Relaxed point defects in HoTa3O9 (P21/m)

Each is one defect in a periodic cell, named by the atoms that it adds and removes. Nearby atoms may have rearranged, and its site needn't be the most stable one. Unless it was free, the lattice is the bulk crystal's, which may come from another functional.

One interstitial Cl atom (ClHo8O72Ta24, charge +7), loosely relaxed in r2SCAN:
105
Lattice="-0.3562 7.4311 8.2085 0.3562 7.4311 -8.2085 -10.4634 7.4311 0.0027" pbc="T T T"
O -9.066 13.959 -7.3
O -0.535 8.067 -6.466
O -5.697 10.59 -6.401
Ta -2.218 7.4 -5.723
Ta -2.332 11.292 -5.721
O -2.732 9.343 -5.571
Ta -7.41 11.09 -5.61
O -6.753 12.998 -5.452
Cl -7.887 15.723 -4.91
Ho 0.078 9.503 -4.577
Ho -4.792 9.287 -4.529
O -8.865 14.676 -4.453
O -3.655 7.176 -4.34
O -8.925 11.49 -4.332
O -3.714 11.495 -4.305
O -6.622 15.342 -4.106
O -1.116 7.745 -3.812
O -6.423 10.879 -3.828
O -1.216 10.943 -3.739
Ho -0.091 5.493 -3.56
Ho -5.278 12.963 -3.613
O -8.573 9.314 -2.783
O -3.284 9.338 -2.758
O -8.614 16.651 -2.804
O -7.34 13.115 -2.598
O -2.082 5.591 -2.526
Ta -2.564 7.525 -2.477
O -2.168 13.075 -2.516
Ta -7.954 11.119 -2.43
Ta -2.654 11.157 -2.36
Ta -8.003 14.892 -2.149
O -4.351 6.936 -1.814
O -4.573 14.391 -1.808
O -9.574 19.072 -1.763
O -9.639 11.71 -1.712
O -4.424 11.667 -1.731
O -9.682 14.347 -1.653
O -6.901 10.706 -0.977
O -6.858 18.046 -1.032
O -1.642 3.299 -0.943
O -1.605 7.978 -0.949
O -1.532 10.951 -0.865
O -7.082 7.569 -0.696
O -6.977 15.324 -0.74
O -4.625 9.313 -0.204
O -9.827 9.403 -0.166
O -4.601 16.628 -0.171
Ta -0.195 0.359 -0.12
O -9.749 16.728 -0.112
Ta -4.913 7.52 -0.026
Ta -5.275 11.195 -0.002
Ta -5.202 18.369 -0.028
Ta -10.3 18.479 0.043
Ta -0.046 3.858 0.089
O -5.948 5.453 0.092
Ta -5.252 14.79 0.122
Ta -0.082 7.473 0.169
O -0.624 5.65 0.276
O -5.881 12.978 0.277
O -0.08 13.146 0.427
O -3.365 6.986 0.924
O -8.452 19.178 0.919
O -3.655 4.213 0.98
Ta -7.368 6.257 0.989
O -8.811 11.54 1.049
O -3.604 11.566 0.984
O -3.574 14.373 0.999
O -8.829 14.408 1.068
O -5.901 7.505 1.61
O -0.903 3.322 1.809
O -8.121 8.221 1.849
O -6.166 10.537 1.752
O -0.753 10.743 1.77
O -6.069 15.362 1.844
O -0.814 8.001 1.882
O -3.095 9.328 2.541
Ta -2.546 11.255 2.46
Ta -7.694 11.453 2.523
Ta -7.844 14.894 2.536
O -8.5 16.731 2.549
Ta -2.564 7.408 2.577
O -1.828 13.051 2.828
O -1.886 5.612 2.899
O -6.984 13.109 2.891
Ho -5.112 9.409 3.487
Ho -10.496 16.749 3.703
O -4.134 7.178 3.827
O -9.246 11.321 3.77
O -4.031 11.51 3.815
O -9.261 14.525 3.92
O -6.801 10.762 4.285
O -1.614 7.775 4.421
O -1.536 10.871 4.39
O -6.795 15.262 4.477
Ho -0.428 5.639 4.714
Ho -5.523 13.05 4.72
O -3.774 9.338 5.343
O -7.687 12.979 5.629
Ta -3.197 7.509 5.72
Ta -8.234 11.064 5.711
Ta -3.006 11.101 5.767
Ta -8.251 14.902 5.781
O -10.07 14.494 6.448
O -4.747 11.62 6.469
O -2.228 7.944 7.268

One interstitial Cl atom (ClHo8O72Ta24, atomic moments summing to 0.9 μB), loosely relaxed in r2SCAN:
105
Lattice="-0.3562 7.4311 8.2085 0.3562 7.4311 -8.2085 -10.4634 7.4311 0.0027" pbc="T T T"
O -8.506 14.481 -7.203
O -0.673 7.796 -6.736
O -5.719 10.633 -6.43
Ta -7.443 11.206 -5.754
Ta -2.187 7.393 -5.703
Ta -2.18 11.179 -5.71
Ta -7.542 14.779 -5.654
O -2.795 9.288 -5.626
O -6.712 12.998 -5.424
Cl -9.676 16.654 -5.308
Ho -4.854 9.292 -4.667
O -3.736 7.108 -4.351
O -8.92 11.451 -4.413
O -3.734 11.471 -4.355
O -8.762 14.247 -4.266
O -6.428 10.807 -3.872
O -1.233 7.691 -3.823
O -1.227 10.877 -3.834
O -6.33 15.097 -3.772
Ho -0.04 5.551 -3.591
Ho -5.264 13.004 -3.617
O -8.622 9.288 -2.868
O -3.359 9.289 -2.846
O -8.358 16.713 -2.781
O -2.139 5.547 -2.573
Ho -0.099 9.285 -2.627
O -2.128 13.029 -2.579
Ta -2.794 7.415 -2.501
Ta -7.862 11.073 -2.505
Ta -2.787 11.165 -2.513
O -7.217 12.95 -2.467
Ta -7.783 14.849 -2.448
O -9.604 11.685 -1.858
O -9.643 14.53 -1.867
O -9.641 18.909 -1.877
O -4.479 6.909 -1.793
O -4.471 11.666 -1.799
O -4.393 14.381 -1.784
O -1.569 7.938 -1.16
O -1.565 10.637 -1.171
O -1.641 3.245 -1.102
O -6.943 7.892 -0.963
O -6.933 10.673 -0.966
O -6.901 15.264 -0.889
O -6.9 18.171 -0.901
O -9.939 16.719 -0.364
O -9.879 9.283 -0.313
O -4.713 9.282 -0.192
O -4.645 16.715 -0.191
Ta -10.455 11.116 -0.109
Ta -5.191 3.71 0.006
O -0.541 5.596 0.001
Ta -0.016 7.392 0.047
Ta -5.279 11.137 0.037
Ta -0.016 11.178 0.043
O -0.549 12.976 0.002
Ta -5.192 14.85 0.007
Ta -5.3 7.424 0.053
O -5.785 5.562 0.155
O -5.78 13.005 0.159
O -3.523 7.017 0.884
O -3.508 11.555 0.873
O -8.8 14.423 0.931
O -8.801 19.015 0.925
O -8.851 11.516 1
O -3.624 4.183 1.056
O -3.621 14.386 1.059
O -1.025 3.36 1.468
O -0.846 7.937 1.727
O -0.844 10.639 1.725
O -6.04 7.798 1.792
O -6.011 10.779 1.789
O -6.07 15.379 1.779
Ta -2.618 11.208 2.448
Ta -2.618 7.37 2.45
O -3.175 9.289 2.516
Ta -7.854 11.266 2.536
Ta -7.8 14.83 2.454
O -8.409 16.724 2.501
O -7.732 9.305 2.729
O -1.849 5.589 2.819
O -7.049 13.032 2.791
O -1.847 12.987 2.819
Ho -5.326 9.287 3.487
Ho -10.444 16.721 3.572
O -4.056 7.075 3.776
O -4.051 11.505 3.775
O -9.275 14.55 3.793
O -9.129 11.708 3.905
O -1.551 7.773 4.318
O -1.549 10.804 4.318
O -6.787 15.213 4.342
O -6.674 10.919 4.432
Ho -0.388 5.583 4.607
Ho -5.616 13.007 4.605
O -3.807 9.287 5.275
Ta -3.049 7.514 5.657
Ta -8.139 11.143 5.747
Ta -3.05 11.061 5.657
O -7.596 13.052 5.72
Ta -8.223 14.933 5.701
O -9.97 14.322 6.347
O -4.75 11.621 6.426
O -2.008 7.897 7.116
Ta -0.353 7.448 8.092

One interstitial Cl atom (ClHo8O72Ta24, charge +2, atomic moments summing to 0.9 μB), loosely relaxed in r2SCAN:
105
Lattice="-0.3562 7.4311 8.2085 0.3562 7.4311 -8.2085 -10.4634 7.4311 0.0027" pbc="T T T"
O -8.43 14.434 -7.221
O -5.708 10.631 -6.453
O -0.49 7.905 -6.424
Ta -2.224 7.365 -5.714
O -2.81 9.275 -5.661
Ta -7.434 11.221 -5.718
Ta -2.239 11.201 -5.736
Ta -7.443 14.801 -5.714
O -6.699 13.003 -5.363
Ho -10.081 16.715 -4.65
Ho -4.834 9.3 -4.611
O -3.701 7.1 -4.363
O -8.91 11.47 -4.359
O -3.694 11.459 -4.367
O -8.914 14.531 -4.369
O -1.186 7.748 -3.834
O -6.397 10.814 -3.836
O -1.165 10.8 -3.846
O -6.393 15.18 -3.826
Ho -0.016 5.573 -3.559
Ho -5.235 12.998 -3.557
O -8.596 9.276 -2.835
O -3.369 9.282 -2.845
O -8.596 16.711 -2.842
O -2.09 5.562 -2.561
O -7.316 12.993 -2.586
O -2.077 12.994 -2.572
Ta -2.67 7.477 -2.491
Ta -7.884 11.065 -2.507
Ta -2.601 11.076 -2.504
Ta -7.875 14.925 -2.489
O -4.399 6.91 -1.761
O -9.612 11.604 -1.759
O -4.359 11.604 -1.763
O -9.601 14.366 -1.756
O -4.369 14.382 -1.76
O -9.619 19.057 -1.767
O -1.749 3.24 -0.964
O -6.869 7.893 -0.956
O -1.699 7.87 -0.965
O -6.821 10.681 -0.998
O -1.665 10.7 -0.965
O -6.855 15.272 -0.967
O -6.875 18.097 -0.98
O -4.515 9.191 -0.213
O -9.922 9.268 -0.197
O -9.905 16.704 -0.18
O -4.549 16.784 -0.218
Ta -0.093 3.652 -0.038
Ta -5.258 3.766 0.003
Ta -5.247 7.343 0.018
Ta -0.059 7.427 -0.018
Ta -5.068 10.91 -0.048
O -5.807 12.997 -0.029
Ta -0.006 14.833 0.018
Ta -5.116 15.062 -0.039
Ta -10.457 18.552 0.012
O -0.54 5.558 0.138
O -5.873 5.56 0.192
O -0.539 12.984 0.192
Cl -7.396 12.792 0.256
O -3.594 4.177 0.974
O -3.579 6.943 0.983
O -3.574 11.601 0.978
O -3.602 14.381 0.99
O -8.781 18.991 0.98
O -8.984 11.501 1.114
O -8.853 14.473 1.071
O -6.055 10.665 1.716
O -6.071 15.314 1.725
O -0.894 3.179 1.759
O -6.051 7.923 1.762
O -0.848 7.912 1.775
O -0.834 10.644 1.787
Ta -2.582 7.355 2.482
O -3.147 9.279 2.546
Ta -7.764 11.194 2.541
Ta -2.562 11.194 2.497
O -8.335 9.287 2.589
Ta -7.778 14.849 2.579
O -8.358 16.723 2.595
O -1.853 5.559 2.846
O -1.865 12.995 2.853
O -7.093 13.013 2.959
Ho -5.195 9.263 3.579
Ho -10.444 16.711 3.578
O -4.044 7.093 3.837
O -4.056 11.46 3.835
O -9.27 11.463 3.865
O -9.278 14.537 3.875
O -1.525 7.754 4.368
O -6.768 10.799 4.359
O -1.544 10.81 4.373
O -6.762 15.21 4.393
Ho -0.359 5.566 4.628
Ho -5.599 13.003 4.66
O -3.733 9.275 5.352
Ta -2.975 7.484 5.714
Ta -8.253 11.086 5.737
Ta -3.041 11.086 5.703
O -7.66 12.999 5.688
Ta -8.248 14.905 5.767
O -4.769 11.647 6.435
O -9.975 14.356 6.45
O -2.031 7.844 7.25

One interstitial Cl atom (ClHo8O72Ta24, charge +4, atomic moments summing to 0.9 μB), loosely relaxed in r2SCAN:
105
Lattice="-0.3562 7.4311 8.2085 0.3562 7.4311 -8.2085 -10.4634 7.4311 0.0027" pbc="T T T"
O -8.433 14.42 -7.242
O -0.448 7.933 -6.459
O -5.667 10.639 -6.409
Ta -2.144 7.398 -5.81
Ta -2.144 11.179 -5.81
Ta -7.378 11.195 -5.652
Ta -7.469 14.811 -5.724
O -2.789 9.288 -5.647
O -6.72 13.018 -5.347
Ho -4.856 9.287 -4.659
Ho -10.069 16.719 -4.605
O -3.712 7.083 -4.38
O -8.893 11.467 -4.359
O -3.711 11.493 -4.381
O -8.919 14.542 -4.364
O -1.185 7.761 -3.852
O -1.185 10.814 -3.852
O -6.387 10.831 -3.827
O -6.407 15.196 -3.816
Ho 0.005 5.583 -3.567
Ho -5.303 13.09 -3.561
O -8.58 9.287 -2.834
O -3.345 9.288 -2.831
O -8.611 16.718 -2.832
Ta -2.783 7.392 -2.711
Ta -2.784 11.184 -2.711
O -2.043 5.601 -2.509
Ta -7.874 11.086 -2.472
O -7.333 13.012 -2.539
O -2.043 12.975 -2.509
Ta -7.878 14.933 -2.474
O -4.392 6.905 -1.76
O -9.611 11.649 -1.785
O -4.392 11.67 -1.759
O -9.642 14.407 -1.753
O -4.388 14.381 -1.758
O -9.641 19.031 -1.752
O -1.665 3.289 -0.959
O -6.869 7.876 -0.961
O -6.869 10.699 -0.962
O -6.883 15.313 -0.961
O -6.883 18.123 -0.962
O -1.759 8.028 -0.938
O -1.757 10.548 -0.94
O -4.785 9.287 -0.335
O -9.913 9.288 -0.215
Cl -2.365 9.29 -0.199
O -4.602 16.719 -0.175
O -10.007 16.719 -0.132
Ta -5.296 7.281 0.042
Ta -10.427 11.148 -0.043
Ta -5.296 11.293 0.041
Ta -5.211 14.916 -0.007
Ta -5.211 18.521 -0.007
Ta -10.266 14.787 0.099
Ta -10.265 18.65 0.099
O -5.832 5.521 0.229
O -0.561 5.597 0.154
O -0.56 12.979 0.155
O -5.831 13.053 0.23
O -3.534 7.165 0.933
O -3.534 11.408 0.932
O -3.552 4.177 0.956
O -8.79 11.587 0.967
O -8.677 14.379 0.98
O -3.552 14.398 0.956
O -8.676 19.06 0.98
O -0.804 3.212 1.749
O -6.064 7.907 1.772
O -0.803 7.871 1.793
O -6.064 10.668 1.772
O -0.802 10.706 1.793
O -6.024 15.366 1.799
Ta -2.551 7.36 2.527
Ta -7.825 11.196 2.485
Ta -2.551 11.216 2.526
O -8.368 9.288 2.566
O -3.091 9.288 2.621
Ta -7.735 14.812 2.557
O -8.344 16.719 2.568
O -1.871 5.549 2.854
O -7.076 12.989 2.861
O -1.871 13.027 2.854
Ho -5.2 9.287 3.563
Ho -10.424 16.719 3.577
O -4.038 7.087 3.847
O -9.275 11.465 3.845
O -4.038 11.489 3.847
O -9.25 14.54 3.85
O -1.529 7.733 4.382
O -6.763 10.81 4.392
O -1.53 10.843 4.381
O -6.743 15.175 4.382
Ho -0.351 5.561 4.642
Ho -5.66 12.917 4.648
O -3.714 9.288 5.374
Ta -3.002 7.498 5.744
Ta -8.235 11.072 5.734
Ta -3.002 11.078 5.743
O -7.69 12.994 5.67
Ta -8.23 14.921 5.738
O -9.967 14.358 6.424
O -4.744 11.627 6.451
O -2.022 7.857 7.251
Ta -10.784 14.858 8.166

One interstitial Cl atom (ClHo8O72Ta24, charge +6, atomic moments summing to 0.8 μB), loosely relaxed in r2SCAN:
105
Lattice="-0.3562 7.4311 8.2085 0.3562 7.4311 -8.2085 -10.4634 7.4311 0.0027" pbc="T T T"
O -8.451 14.481 -7.208
O -0.477 7.922 -6.48
O -5.683 10.628 -6.468
Ta -7.382 11.177 -5.83
Ta -2.241 7.385 -5.732
Ta -2.24 11.189 -5.732
O -2.782 9.287 -5.643
Ta -7.456 14.777 -5.646
O -6.732 12.978 -5.359
Ho -4.844 9.287 -4.601
Ho -10.085 16.718 -4.635
O -3.69 7.113 -4.359
O -8.96 11.513 -4.401
O -3.69 11.461 -4.359
O -8.931 14.524 -4.349
O -1.19 7.766 -3.815
O -6.431 10.81 -3.849
O -1.19 10.807 -3.815
O -6.416 15.159 -3.825
Ho -0.094 5.663 -3.564
Ho -5.235 12.993 -3.565
O -8.608 9.287 -2.905
O -3.404 9.287 -2.811
Ta -8.036 11.182 -2.754
O -8.591 16.718 -2.831
O -2.122 5.584 -2.52
Ta -2.657 7.506 -2.477
Ta -2.657 11.068 -2.477
O -7.29 12.972 -2.505
O -2.122 12.99 -2.52
Ta -7.89 14.926 -2.445
O -4.371 14.349 -1.763
O -4.453 7.024 -1.712
O -4.453 11.55 -1.712
O -9.629 11.669 -1.745
O -9.632 14.377 -1.742
O -9.632 19.06 -1.741
O -1.548 3.22 -0.994
O -1.664 7.897 -0.963
O -1.663 10.677 -0.963
O -6.891 15.313 -0.956
O -6.891 18.123 -0.956
O -7.184 8.079 -0.885
O -7.183 10.496 -0.885
O -9.243 9.288 -0.364
O -9.808 16.718 -0.184
O -4.618 16.718 -0.232
Cl -7.773 9.288 -0.123
O -4.905 9.287 -0.106
Ta -0.067 3.964 0.047
Ta -0.067 14.61 0.047
Ta -10.458 14.949 -0.007
Ta -5.19 14.91 -0.049
Ta -10.458 18.487 -0.006
Ta -5.103 7.204 0.134
Ta -5.103 11.369 0.134
O -5.885 5.537 0.175
O -0.683 5.64 0.226
O -0.683 12.934 0.226
O -5.885 13.037 0.175
O -3.572 4.155 0.963
O -3.501 6.904 0.991
O -8.808 11.524 1.001
O -3.501 11.669 0.991
O -8.813 14.393 0.955
O -3.572 14.419 0.962
O -8.813 19.044 0.956
O -0.833 3.22 1.728
O -6.057 7.898 1.745
O -6.058 10.676 1.745
O -6.04 15.378 1.741
O -0.823 7.937 1.781
O -0.824 10.637 1.781
Ta -7.738 14.829 2.378
O -3.136 9.287 2.548
O -8.383 16.719 2.542
Ta -2.529 7.377 2.562
O -8.344 9.287 2.595
Ta -7.813 11.229 2.563
Ta -2.529 11.197 2.562
O -7.089 13.028 2.849
O -1.858 5.554 2.852
O -1.859 13.02 2.852
Ho -10.466 16.718 3.523
Ho -5.192 9.287 3.602
O -9.317 14.492 3.807
O -4.03 7.119 3.863
O -9.287 11.482 3.86
O -4.03 11.455 3.863
O -1.528 7.733 4.368
O -6.773 10.847 4.383
O -1.528 10.84 4.368
O -6.787 15.195 4.359
Ho -0.451 5.48 4.645
Ho -5.591 13.012 4.644
O -3.705 9.287 5.395
Ta -8.393 14.824 5.455
O -7.647 13.034 5.703
Ta -2.982 7.495 5.758
Ta -8.246 11.079 5.763
Ta -2.982 11.078 5.759
O -4.727 11.656 6.446
O -9.985 14.337 6.464
O -1.905 7.922 7.215
Ta -5.546 11.096 8.16

One interstitial Cl atom (ClHo8O72Ta24, charge +6, atomic moments summing to 0.8 μB), relaxed in HSE06:
105
Lattice="-0.3562 7.4311 8.2085 0.3562 7.4311 -8.2085 -10.4634 7.4311 0.0027" pbc="T T T"
O -8.466 14.497 -7.192
O -0.491 7.916 -6.486
O -5.7 10.63 -6.478
Ta -7.382 11.174 -5.826
Ta -2.241 7.388 -5.722
Ta -2.24 11.187 -5.722
O -2.781 9.287 -5.627
Ta -7.454 14.781 -5.641
O -6.749 12.979 -5.363
Ho -4.838 9.287 -4.6
Ho -10.075 16.718 -4.624
O -8.965 11.509 -4.397
O -3.695 7.119 -4.347
O -3.695 11.455 -4.347
O -8.929 14.534 -4.34
O -6.439 10.816 -3.859
O -1.193 7.759 -3.824
O -1.192 10.816 -3.825
O -6.414 15.148 -3.835
Ho -0.103 5.67 -3.569
Ho -5.244 12.999 -3.57
O -8.602 9.287 -2.914
O -3.388 9.287 -2.811
Ta -8.049 11.183 -2.762
O -8.571 16.718 -2.828
O -2.123 5.582 -2.535
Ta -2.663 7.498 -2.482
Ta -2.663 11.076 -2.482
O -7.294 12.966 -2.521
O -2.123 12.992 -2.536
Ta -7.887 14.922 -2.455
O -4.354 14.354 -1.751
O -4.443 7.032 -1.703
O -4.442 11.541 -1.703
O -9.616 11.665 -1.736
O -9.619 14.384 -1.738
O -9.619 19.052 -1.738
O -1.537 3.237 -1.007
O -1.654 7.875 -0.981
O -1.653 10.698 -0.982
O -6.872 15.297 -0.979
O -6.871 18.139 -0.98
O -7.191 8.101 -0.888
O -7.191 10.472 -0.888
O -9.21 9.287 -0.371
O -9.833 16.719 -0.181
O -4.624 16.718 -0.226
Cl -7.763 9.287 -0.143
O -4.879 9.286 -0.101
Ta -5.185 14.913 -0.051
Ta -10.456 14.949 -0.009
Ta -10.456 18.488 -0.009
Ta -0.068 3.968 0.05
Ta -5.1 7.196 0.143
Ta -5.1 11.376 0.143
Ta -0.069 14.606 0.05
O -5.868 5.536 0.175
O -0.66 5.641 0.224
O -0.661 12.934 0.224
O -5.866 13.037 0.174
O -3.588 4.143 0.988
O -3.517 6.902 1.017
O -8.821 11.511 1.016
O -3.517 11.67 1.017
O -8.823 14.416 0.967
O -3.588 14.432 0.987
O -8.824 19.023 0.968
O -0.847 3.227 1.723
O -6.073 7.896 1.733
O -6.074 10.678 1.732
O -6.056 15.376 1.73
O -0.839 7.933 1.772
O -0.839 10.641 1.773
Ta -7.738 14.833 2.382
Ta -2.527 7.379 2.573
O -8.341 9.288 2.606
O -3.138 9.287 2.556
Ta -7.81 11.226 2.567
Ta -2.526 11.196 2.573
O -8.382 16.719 2.555
O -7.105 13.028 2.845
O -1.874 5.555 2.854
O -1.874 13.021 2.854
Ho -10.463 16.718 3.51
Ho -5.18 9.287 3.617
O -9.321 14.496 3.811
O -4.029 7.131 3.87
O -4.029 11.443 3.871
O -9.285 11.472 3.869
O -6.795 15.19 4.349
O -1.529 7.73 4.36
O -1.529 10.844 4.36
O -6.771 10.858 4.373
Ho -0.46 5.473 4.639
Ho -5.601 13.007 4.638
O -3.685 9.287 5.4
Ta -8.405 14.822 5.447
O -7.65 13.039 5.688
Ta -2.98 7.493 5.752
Ta -8.244 11.082 5.753
Ta -2.98 11.081 5.752
O -4.71 11.651 6.458
O -9.972 14.339 6.473
O -1.892 7.906 7.2
Ta -5.542 11.092 8.158

One interstitial Cl atom (ClHo8O72Ta24, charge +5), loosely relaxed in HSE06:
105
Lattice="-0.3562 7.4311 8.2085 0.3562 7.4311 -8.2085 -10.4634 7.4311 0.0027" pbc="T T T"
Ta 0.324 7.432 -8.151
O -8.442 14.465 -7.231
O -5.708 10.665 -6.462
O -0.524 7.921 -6.433
Ta -2.255 7.366 -5.742
O -2.765 9.296 -5.657
Ta -7.439 11.207 -5.742
Ta -2.202 11.213 -5.709
Ta -7.44 14.804 -5.742
O -6.757 13.005 -5.383
Ho -4.77 9.394 -4.623
Ho -10.097 16.725 -4.644
O -3.708 7.129 -4.353
O -8.916 11.436 -4.376
O -3.684 11.47 -4.358
O -8.916 14.573 -4.377
O -1.205 7.739 -3.857
O -6.403 10.824 -3.867
O -6.403 15.186 -3.867
O -1.179 10.833 -3.836
Ho -0.039 5.574 -3.599
Ho -5.265 13.005 -3.575
O -8.568 9.255 -2.853
O -8.567 16.754 -2.853
O -3.358 9.303 -2.833
O -2.101 5.573 -2.578
Ta -2.7 7.48 -2.562
Ta -7.895 11.065 -2.552
O -7.34 13.004 -2.599
O -2.091 13.004 -2.56
Ta -7.894 14.943 -2.552
Ta -2.636 11.107 -2.472
O -4.394 6.925 -1.762
O -9.608 11.591 -1.768
O -9.608 14.419 -1.768
O -4.386 11.637 -1.708
O -4.386 14.372 -1.707
O -9.635 19.07 -1.729
O -1.738 3.276 -0.98
O -6.862 7.877 -0.956
O -1.739 7.868 -0.979
O -1.657 10.718 -0.969
O -6.868 10.776 -1.009
O -6.868 15.232 -1.009
O -6.862 18.132 -0.957
O -4.566 9.22 -0.217
O -4.564 16.79 -0.216
Ta -0.164 3.644 -0.099
Ta -0.165 7.5 -0.099
O -9.897 9.322 -0.12
O -9.898 16.686 -0.119
Ta -5.226 3.806 0.023
Ta -5.227 7.341 0.024
Ta -5.165 10.891 -0.041
Ta -5.165 15.119 -0.041
Ta -0.031 11.144 0.057
O -5.858 5.573 0.194
O -0.306 5.573 0.198
Cl -7.918 13.004 0.153
O -0.515 13.004 0.219
O -6.469 13.005 0.37
O -8.475 11.816 0.895
O -8.475 14.194 0.894
O -3.577 4.165 1.002
O -3.577 6.984 1.002
O -3.695 11.626 1.013
O -3.697 14.383 1.015
O -8.798 18.976 0.978
O -6.064 7.914 1.747
O -6.073 10.627 1.747
O -6.074 15.384 1.747
O -0.807 3.281 1.762
O -0.807 7.866 1.762
O -0.88 10.657 1.775
Ta -2.558 7.366 2.5
O -8.387 9.332 2.539
Ta -2.611 11.213 2.465
O -8.388 16.678 2.539
O -3.121 9.283 2.551
Ta -7.64 11.111 2.773
O -1.91 13.005 2.825
Ta -7.641 14.899 2.772
O -1.859 5.574 2.853
O -7.075 13.005 2.925
Ho -5.127 9.185 3.586
Ho -10.454 16.714 3.564
O -4.041 7.109 3.85
O -4.064 11.45 3.855
O -9.248 11.487 3.865
O -9.247 14.522 3.865
O -1.536 7.746 4.373
O -6.72 10.788 4.407
O -1.561 10.839 4.351
O -6.721 15.223 4.407
Ho -0.391 5.574 4.621
Ho -5.575 13.005 4.711
O -3.715 9.274 5.375
Ta -3.056 11.098 5.645
Ta -2.993 7.47 5.737
O -7.661 13.005 5.664
Ta -8.303 11.117 5.838
Ta -8.304 14.891 5.838
O -4.75 11.653 6.446
O -9.992 14.37 6.48
O -2.015 7.859 7.242

One interstitial Cl atom (ClHo8O72Ta24, charge +4, atomic moments summing to 0.8 μB), relaxed in HSE06:
105
Lattice="-0.3562 7.4311 8.2085 0.3562 7.4311 -8.2085 -10.4634 7.4311 0.0027" pbc="T T T"
O -8.444 14.44 -7.224
O -0.463 7.925 -6.466
O -5.679 10.643 -6.416
Ta -2.147 7.401 -5.802
Ta -2.147 11.175 -5.801
Ta -7.469 14.814 -5.714
O -2.789 9.288 -5.632
Ta -7.375 11.193 -5.645
O -6.736 13.017 -5.347
Ho -4.856 9.287 -4.664
Ho -10.063 16.719 -4.601
O -3.715 7.089 -4.372
O -8.891 11.459 -4.352
O -3.714 11.486 -4.372
O -8.919 14.548 -4.353
O -1.19 7.753 -3.862
O -1.19 10.822 -3.861
O -6.387 10.837 -3.833
O -6.407 15.188 -3.825
Ho -0.001 5.581 -3.571
Ho -5.31 13.094 -3.566
O -8.56 9.287 -2.83
O -3.332 9.287 -2.832
O -8.594 16.719 -2.833
Ta -2.789 7.389 -2.711
Ta -2.789 11.186 -2.711
O -7.332 13.013 -2.552
O -2.047 5.602 -2.528
Ta -7.874 11.09 -2.479
O -2.047 12.973 -2.528
Ta -7.877 14.929 -2.479
O -9.598 11.642 -1.777
O -4.376 14.385 -1.752
O -4.372 6.905 -1.747
O -4.372 11.67 -1.747
O -9.628 14.415 -1.747
O -9.628 19.023 -1.747
O -1.654 3.311 -0.976
O -6.856 7.856 -0.979
O -1.739 8.043 -0.952
O -1.739 10.532 -0.951
O -6.856 10.718 -0.98
O -6.87 15.298 -0.979
O -6.87 18.138 -0.979
O -4.848 9.287 -0.369
O -9.937 9.288 -0.209
Cl -2.34 9.288 -0.224
O -4.621 16.719 -0.169
O -10.017 16.719 -0.118
Ta -5.3 7.275 0.049
Ta -10.427 11.148 -0.042
Ta -5.299 11.299 0.049
Ta -5.21 14.917 -0.008
Ta -5.211 18.52 -0.007
O -0.538 5.599 0.148
O -0.538 12.977 0.148
Ta -10.26 14.788 0.1
Ta -10.261 18.649 0.101
O -5.822 5.522 0.228
O -5.82 13.053 0.228
O -3.55 7.199 0.945
O -3.549 11.374 0.944
O -3.567 4.161 0.975
O -8.801 11.568 0.985
O -8.684 14.399 0.993
O -3.566 14.415 0.974
O -8.685 19.04 0.995
O -0.819 3.22 1.743
O -6.075 7.899 1.772
O -0.813 7.863 1.788
O -6.074 10.677 1.772
O -0.812 10.713 1.789
O -6.036 15.364 1.792
Ta -2.548 7.365 2.531
Ta -7.825 11.194 2.495
Ta -2.547 11.211 2.531
O -8.364 9.288 2.583
O -3.084 9.288 2.639
Ta -7.732 14.815 2.563
O -8.341 16.719 2.585
O -1.892 5.551 2.849
O -1.892 13.025 2.849
O -7.092 12.991 2.862
Ho -5.193 9.288 3.574
Ho -10.413 16.719 3.581
O -4.036 7.097 3.853
O -9.275 11.459 3.855
O -4.036 11.478 3.853
O -9.247 14.548 3.855
O -1.531 7.725 4.373
O -6.763 10.819 4.383
O -1.531 10.85 4.373
O -6.743 15.17 4.375
Ho -0.356 5.563 4.638
Ho -5.667 12.912 4.642
O -3.697 9.287 5.378
Ta -3.003 7.495 5.737
Ta -8.234 11.077 5.729
Ta -3.003 11.08 5.737
O -7.688 12.993 5.656
Ta -8.23 14.916 5.73
O -9.954 14.364 6.431
O -4.732 11.622 6.457
O -2.01 7.833 7.233
Ta -10.783 14.858 8.167
